Relaxed structures: Fm-3m Cu(110) on P6/mmm NdGa2(10-11)

8 cells of Cu(110) on 3 of NdGa2(10-11), with [1-11] along [2-1-1-3]; the film is strained by +2.7% and −3.2% in the plane and +1.0% along its normal. The learned potential PET-MAD placed the film on the substrate, for up to three pairs of terminations. DFT then relaxed up to 6 Å on each side of the interface, with the rest of the substrate held and the rest of the film rigid, and the same atoms of each slab alone.

The interface (Cu80Ga30Nd15), relaxed in r2SCAN+rVV10:
125
Lattice="2.116 5.6444 0 -10.58 5.6444 0 0 0 38.4" pbc="T T F"
Ga -6.354 3.839 6.684
Ga -2.123 3.839 6.684
Ga -8.47 9.483 6.684
Nd -0.005 1.673 6.905
Nd -6.353 7.317 6.905
Nd -2.121 7.317 6.905
Ga -8.47 4.878 7.414
Ga -4.238 4.878 7.414
Ga -0.006 4.878 7.414
Ga -8.47 6.664 9.204
Ga -4.237 6.664 9.204
Ga -0.005 6.664 9.204
Nd -6.342 4.206 9.886
Nd -2.11 4.206 9.886
Nd -8.458 9.851 9.886
Ga -0.006 1.763 10.243
Ga -6.353 7.407 10.243
Ga -2.122 7.407 10.243
Ga -4.232 3.31 12.188
Ga 0 3.311 12.188
Ga -6.348 8.955 12.188
Nd -8.464 6.529 12.652
Nd -4.232 6.529 12.652
Nd 0 6.529 12.652
Ga -6.348 4.104 13.117
Ga -2.116 4.104 13.117
Ga -8.464 9.748 13.117
Ga -10.546 5.688 14.967
Ga -6.364 5.669 14.977
Ga -2.131 5.697 14.956
Nd -0.022 3.232 15.394
Nd -4.235 3.24 15.489
Nd -6.359 8.903 15.507
Ga -4.256 6.43 15.944
Ga -8.429 6.543 15.927
Ga -0.002 6.484 15.867
Ga -4.299 8.141 17.71
Ga -2.087 2.403 17.822
Nd -0.057 0.143 18.105
Nd -2.117 5.482 18.086
Nd -6.23 5.542 18.225
Ga -8.345 7.818 18.214
Ga 0.167 3.512 18.349
Ga -6.418 9.281 18.838
Ga -4.272 2.993 18.877
Cu -2.597 1.641 20.237
Cu -8.784 5.811 20.289
Cu -4.499 8.595 20.254
Cu -6.849 7.339 20.395
Cu -8.969 9.873 20.41
Cu -0.552 2.931 20.483
Cu -4.581 4.638 20.507
Cu -2.66 6.088 20.633
Cu -0.459 5.154 21.516
Cu -0.434 0.791 21.551
Cu -2.542 3.816 21.638
Cu -6.755 5.15 21.59
Cu -6.764 9.403 21.591
Cu -4.643 2.485 21.704
Cu -4.768 6.674 21.707
Cu -8.962 7.856 21.661
Cu -2.536 1.623 22.823
Cu -0.451 3.01 22.907
Cu -8.911 5.815 22.907
Cu -6.842 7.289 22.909
Cu -4.674 8.746 22.914
Cu -8.907 10.034 22.896
Cu -4.677 4.53 22.983
Cu -2.565 5.91 22.997
Cu -0.453 0.895 24.149
Cu -0.441 5.152 24.129
Cu -2.56 3.737 24.162
Cu -6.806 5.189 24.185
Cu -4.696 6.625 24.206
Cu -8.928 7.96 24.183
Cu -2.559 8.015 24.197
Cu -6.792 9.38 24.17
Cu -2.562 1.624 25.416
Cu -0.458 3.037 25.426
Cu 1.659 4.449 25.435
Cu -8.925 5.858 25.441
Cu -6.807 7.287 25.449
Cu -4.681 4.474 25.46
Cu -2.558 5.866 25.456
Cu -4.683 8.713 25.451
Cu -0.454 0.93 26.717
Cu -2.57 3.752 26.717
Cu -6.802 5.163 26.717
Cu -0.454 5.163 26.717
Cu -4.686 6.574 26.717
Cu -8.918 7.986 26.717
Cu -2.57 7.986 26.717
Cu -6.802 9.397 26.717
Cu -2.571 1.636 27.966
Cu -0.455 3.047 27.966
Cu -4.687 4.458 27.966
Cu 1.661 4.458 27.966
Cu -8.919 5.869 27.966
Cu -2.571 5.869 27.966
Cu -6.803 7.28 27.966
Cu -4.687 8.692 27.966
Cu -0.449 0.932 29.216
Cu -2.565 3.755 29.216
Cu -6.797 5.166 29.216
Cu -0.449 5.166 29.216
Cu -4.681 6.577 29.216
Cu -8.913 7.988 29.216
Cu -2.565 7.988 29.216
Cu -6.797 9.399 29.216
Cu -2.567 1.637 30.512
Cu -0.451 3.048 30.512
Cu -4.683 4.459 30.512
Cu 1.665 4.459 30.512
Cu -8.915 5.87 30.512
Cu -2.567 5.87 30.512
Cu -6.799 7.281 30.512
Cu -4.683 8.693 30.512
Cu -0.453 0.931 31.668
Cu -2.569 3.753 31.668
Cu -6.801 5.164 31.668
Cu -0.453 5.164 31.668
Cu -4.685 6.575 31.668
Cu -8.917 7.987 31.668
Cu -2.569 7.987 31.668
Cu -6.801 9.398 31.668

The strained slab of Fm-3m Cu(110) alone (Cu80), relaxed in r2SCAN+rVV10:
80
Lattice="2.116 5.6444 0 -10.58 5.6444 0 0 0 25.6" pbc="T T F"
Cu -2.584 1.626 7.182
Cu -0.466 3.036 7.182
Cu -4.699 4.446 7.182
Cu 1.649 4.447 7.182
Cu -8.932 5.859 7.182
Cu -2.584 5.859 7.182
Cu -6.815 7.269 7.182
Cu -4.698 8.679 7.182
Cu -0.468 0.92 8.332
Cu -2.582 3.742 8.332
Cu -6.815 5.152 8.332
Cu -0.467 5.153 8.331
Cu -4.699 6.563 8.332
Cu -8.93 7.975 8.333
Cu -2.583 7.975 8.333
Cu -6.814 9.386 8.332
Cu -2.583 1.625 9.647
Cu -0.467 3.036 9.647
Cu -4.699 4.447 9.648
Cu 1.649 4.447 9.647
Cu -8.931 5.858 9.648
Cu -2.583 5.858 9.648
Cu -6.815 7.269 9.647
Cu -4.699 8.68 9.647
Cu -0.467 0.919 10.888
Cu -2.583 3.741 10.888
Cu -6.816 5.152 10.888
Cu -0.467 5.152 10.888
Cu -4.699 6.563 10.888
Cu -8.931 7.975 10.888
Cu -2.583 7.974 10.888
Cu -6.816 9.386 10.888
Cu -2.584 1.624 12.155
Cu -0.468 3.035 12.155
Cu -4.7 4.446 12.155
Cu 1.648 4.446 12.155
Cu -8.932 5.857 12.155
Cu -2.584 5.857 12.155
Cu -6.816 7.268 12.155
Cu -4.7 8.68 12.155
Cu -0.469 0.918 13.43
Cu -2.585 3.74 13.43
Cu -6.817 5.151 13.43
Cu -0.469 5.151 13.43
Cu -4.701 6.562 13.43
Cu -8.933 7.973 13.43
Cu -2.585 7.973 13.43
Cu -6.817 9.385 13.43
Cu -2.587 1.624 14.679
Cu -0.471 3.035 14.679
Cu -4.703 4.446 14.679
Cu 1.645 4.446 14.679
Cu -8.935 5.857 14.679
Cu -2.587 5.857 14.679
Cu -6.819 7.268 14.679
Cu -4.703 8.68 14.679
Cu -0.464 0.92 15.929
Cu -2.58 3.742 15.929
Cu -6.812 5.154 15.929
Cu -0.464 5.154 15.929
Cu -4.696 6.565 15.929
Cu -8.928 7.976 15.929
Cu -2.58 7.976 15.929
Cu -6.812 9.387 15.929
Cu -2.582 1.625 17.225
Cu -0.466 3.036 17.225
Cu -4.699 4.447 17.225
Cu 1.649 4.447 17.225
Cu -8.931 5.858 17.225
Cu -2.582 5.858 17.225
Cu -6.814 7.269 17.225
Cu -4.699 8.68 17.225
Cu -0.469 0.919 18.38
Cu -2.584 3.741 18.38
Cu -6.816 5.152 18.38
Cu -0.468 5.152 18.38
Cu -4.7 6.563 18.38
Cu -8.932 7.974 18.38
Cu -2.584 7.974 18.38
Cu -6.816 9.386 18.38
